Relaxed structures from a DFT study of the aqueous equilibrium [RuO(HO2)(O2)(OH)(H2O)2] + H2O2 ⇌ [RuO(HO2)2(O2)(H2O)] + 2 H2O; ligand, in any protonation state: peroxide

They can include metastable forms and fragments. Learned potentials proposed many of the starting structures.

A dissolved species (6 H, 9 O and 1 Ru atoms, triplet), relaxed in B3LYP-D4 in a continuum of water:
16
pbc="F F F"
Ru 0.683 0.245 0.569
O 0.029 2.349 -1.2
O 1.097 1.478 -0.826
O 3.019 -1.372 0.942
O 2.544 -0.466 0.148
O 0.2 -1.501 1.166
O -1.181 -1.661 1.499
O -1.324 0.973 0.773
O 1.176 1.036 1.984
O -0.053 -0.823 -1.36
H -0.084 2.146 -2.148
H -1.462 -2.374 0.893
H -1.572 1.476 -0.025
H -1.931 0.213 0.856
H -0.392 -0.233 -2.053
H -0.748 -1.487 -1.217

A dissolved species (4 H, 8 O and 1 Ru atoms, triplet), relaxed in B3LYP-D4 in a continuum of water:
13
pbc="F F F"
Ru -0.476 -0.277 -0.461
O -0.681 -0.439 2.348
O -0.744 -1.203 1.142
O -0.404 -2.233 -2.531
O -0.703 -2.127 -1.278
O 1.165 -0.167 -1.352
O 1.966 0.993 -1.095
O -0.097 1.553 0.591
O -1.824 0.366 -1.249
H -1.625 -0.322 2.573
H 2.707 0.623 -0.575
H -0.076 1.355 1.548
H 0.791 1.877 0.339

A dissolved species (4 H, 8 O and 1 Ru atoms, triplet), relaxed in B3LYP-D4 in a continuum of water:
13
pbc="F F F"
Ru -0.577 -0.248 -0.483
O -0.868 -0.52 2.307
O -0.873 -1.242 1.072
O -0.44 -2.12 -2.626
O -0.741 -2.071 -1.37
O 1.055 -0.05 -1.374
O 1.814 1.128 -1.075
O -0.273 1.559 0.633
O -1.944 0.384 -1.249
H -0.046 -0.839 2.729
H 2.576 0.763 -0.584
H -0.299 1.346 1.586
H 0.617 1.91 0.433

A dissolved species (4 H, 8 O and 1 Ru atoms, singlet), relaxed in B3LYP-D4 in a continuum of water:
13
pbc="F F F"
Ru -0.499 0.268 0.454
O -1.367 1.361 -0.868
O -2.286 0.717 -1.711
O 1.055 -0.709 1.001
O 2.018 0.017 1.739
O -0.113 -2.383 -0.533
O -0.745 -1.153 -0.789
O -1.582 0.159 1.693
O 0.574 1.814 0.497
H -1.895 0.839 -2.598
H 2.844 -0.162 1.246
H 0.628 -2.392 -1.172
H 1.37 1.622 1.039

A dissolved species (6 H, 9 O and 1 Ru atoms, singlet), relaxed in B3LYP-D4 in a continuum of water:
16
pbc="F F F"
Ru -0.631 -0.166 0.638
O -1.659 2.311 -0.308
O -1.673 0.926 -0.539
O 1.533 1.218 1.923
O 0.321 1.381 1.203
O -0.482 -2.731 -0.548
O -1.113 -1.475 -0.68
O 0.981 -1.1 1.003
O 0.927 0.315 -1.373
O -1.653 -0.476 1.898
H -1.288 2.667 -1.139
H 1.728 0.25 1.842
H -0.134 -2.889 -1.448
H 0.975 -1.972 0.557
H 0.473 0.929 -1.973
H 1.697 0.812 -1.055

A dissolved species (6 H, 9 O and 1 Ru atoms, singlet), relaxed in B3LYP-D4 in a continuum of water:
16
pbc="F F F"
Ru -0.459 -0.64 0.561
O 1.817 0.368 1.889
O 0.399 0.297 1.996
O -0.697 -0.888 -2.251
O -1.469 -0.682 -1.07
O -3.179 -0.353 0.978
O -2.002 -0.07 1.438
O -0.2 1.511 -0.289
O 1.387 -0.934 -0.527
O -0.428 -2.255 1.061
H 1.982 1.33 1.912
H 0.58 1.973 0.062
H -0.92 -0.105 -2.789
H -0.105 1.545 -1.255
H 1.22 -0.79 -1.478
H 2.074 -0.306 -0.24

A dissolved species (2 H, 7 O and 1 Ru atoms, singlet), relaxed in B3LYP-D4 in a continuum of water:
10
pbc="F F F"
Ru 0.032 0.456 0.469
O -1.178 1.282 -0.747
O 0.182 1.543 -1.087
O -2.319 -0.955 0.771
O -0.937 -1.159 0.587
O 2.584 -0.027 -0.462
O 1.437 -0.708 -0.007
O 0.302 1.03 1.982
H -2.698 -1.231 -0.088
H 2.595 -0.233 -1.419

A dissolved species with 12 outer waters (28 H, 20 O and 1 Ru atoms, triplet), relaxed in B3LYP-D4 in a continuum of water:
49
pbc="F F F"
Ru 0.144 -2.995 -1.77
O -0.715 -2.368 0.84
O -0.072 -3.351 0.047
O 1.66 -5.19 -2.789
O 1.04 -4.831 -1.71
O 1.734 -2.338 -2.512
O 1.85 -0.927 -2.704
O -0.624 -1.013 -1.77
O -1.083 -3.52 -2.814
H 0.064 -1.803 1.175
H 2.315 -0.629 -1.837
H -0.956 -0.512 -0.953
H 0.093 -0.476 -2.17
O 3.27 2.467 -0.293
H 2.403 2.832 0.019
H 3.416 2.872 -1.162
O -1.136 2.914 -1.221
H -0.382 3.159 -0.627
H -0.738 2.776 -2.094
O -3.467 -2.881 0.689
H -2.513 -2.719 0.841
H -3.831 -3.086 1.564
O 0.912 5.865 1.758
H 1.447 5.906 2.567
H 0.034 6.173 2.032
O -1.652 0.55 0.042
H -1.561 1.398 -0.466
H -2.604 0.279 -0.04
O 0.853 3.354 0.609
H 0.525 2.704 1.274
H 0.86 4.233 1.056
O 2.971 -0.251 -0.49
H 2.373 -0.494 0.258
H 3.086 0.73 -0.426
O -4.142 -0.441 -0.439
H -3.928 -0.589 -1.388
H -4.001 -1.322 -0.018
O -0.157 1.304 2.157
H -0.613 1.435 3.002
H -0.848 1.013 1.507
O 1.295 -0.925 1.597
H 1.807 -1.32 2.346
H 0.873 -0.099 1.939
O -3.179 -0.892 -3.04
H -3.218 -0.113 -3.615
H -2.246 -0.939 -2.744
O 2.763 -2.116 3.572
H 2.305 -2.197 4.424
H 3.576 -1.628 3.779

A dissolved species with 12 outer waters (28 H, 20 O and 1 Ru atoms, triplet), relaxed in B3LYP-D4 in a continuum of water:
49
pbc="F F F"
Ru 1.014 -1.84 -1.761
O -0.631 -2.224 0.524
O -0.186 -2.766 -0.706
O -0.571 -3.535 -3.437
O 0.667 -3.249 -3.184
O 2.877 -2.419 -1.823
O 2.971 -1.478 -2.907
O 1.695 -0.552 -0.218
O 0.155 -0.608 -2.586
H 0.156 -2.274 1.169
H 3.41 -0.67 -2.472
H 1.015 0.109 0.143
H 2.48 -0.037 -0.532
O -2.258 3.206 -1.575
H -2.182 4.081 -1.165
H -1.331 2.932 -1.764
O -0.12 0.007 3.291
H -0.02 0.452 4.164
H -1.088 -0.122 3.144
O -2.75 -0.284 2.507
H -3.432 0.126 3.061
H -2.769 0.219 1.661
O 2.897 2.797 -2.67
H 3.167 3.632 -2.26
H 1.953 2.667 -2.402
O -2.559 0.954 0.025
H -2.586 1.828 -0.429
H -2.659 0.293 -0.706
O 1.35 -2.026 2.202
H 0.893 -1.312 2.715
H 1.873 -1.539 1.538
O -3.284 -2.861 -0.072
H -2.427 -2.706 0.374
H -3.947 -2.49 0.531
O -2.79 -0.893 -1.985
H -1.862 -0.986 -2.264
H -2.969 -1.667 -1.403
O 3.8 0.562 -1.525
H 4.713 0.625 -1.206
H 3.569 1.442 -1.938
O 0.054 1.166 0.806
H -0.888 1.029 0.53
H 0.081 0.892 1.754
O 0.343 2.173 -1.868
H 0.439 2.046 -0.904
H 0.247 1.258 -2.207
O 0.166 1.266 5.74
H 0.609 0.71 6.401
H 0.715 2.065 5.689

A dissolved species with 12 outer waters (30 H, 21 O and 1 Ru atoms, triplet), relaxed in B3LYP-D4 in a continuum of water:
52
pbc="F F F"
Ru -0.067 2.317 0.688
O -0.924 2.65 -2.019
O 0.23 2.603 -1.18
O 2.543 2.231 1.87
O 1.96 2.149 0.717
O -0.099 1.217 2.251
O -1.383 0.811 2.722
O -2.206 2.345 0.448
O -0.072 3.886 1.331
O -0.161 0.216 -0.16
H -0.888 1.751 -2.46
H -1.483 -0.104 2.321
H -2.403 2.287 -0.507
H -2.626 1.582 0.882
H -0.418 0.116 -1.11
H -0.709 -0.436 0.357
O 2.24 -1.147 -0.509
H 2.43 -1.609 0.345
H 1.474 -0.568 -0.3
O 2.431 2.421 -2.945
H 1.84 2.451 -2.166
H 1.896 2.896 -3.618
O 2.04 -0.29 -3.264
H 2.282 0.667 -3.208
H 2.288 -0.659 -2.394
O 0.623 -3.184 -1.474
H -0.101 -2.745 -1.946
H 1.238 -2.451 -1.224
O 0.414 3.834 -4.339
H -0.169 3.534 -3.613
H 0.035 3.438 -5.138
O -0.605 -0.435 5.229
H -1.118 -1.255 5.288
H -0.989 0.041 4.465
O -4.053 -1.886 0.267
H -4.777 -1.517 0.796
H -4.139 -1.452 -0.598
O -0.575 0.14 -2.834
H 0.359 -0.088 -3.103
H -1.172 -0.432 -3.338
O 2.416 -2.482 1.901
H 1.588 -2.985 1.742
H 2.163 -1.786 2.555
O -1.59 -1.444 1.37
H -2.481 -1.625 0.982
H -1.093 -2.298 1.381
O 1.725 -0.444 3.617
H 1.266 0.193 3.031
H 1.041 -0.629 4.294
O -0.029 -3.657 1.131
H 0.139 -3.609 0.154
H -0.334 -4.559 1.311
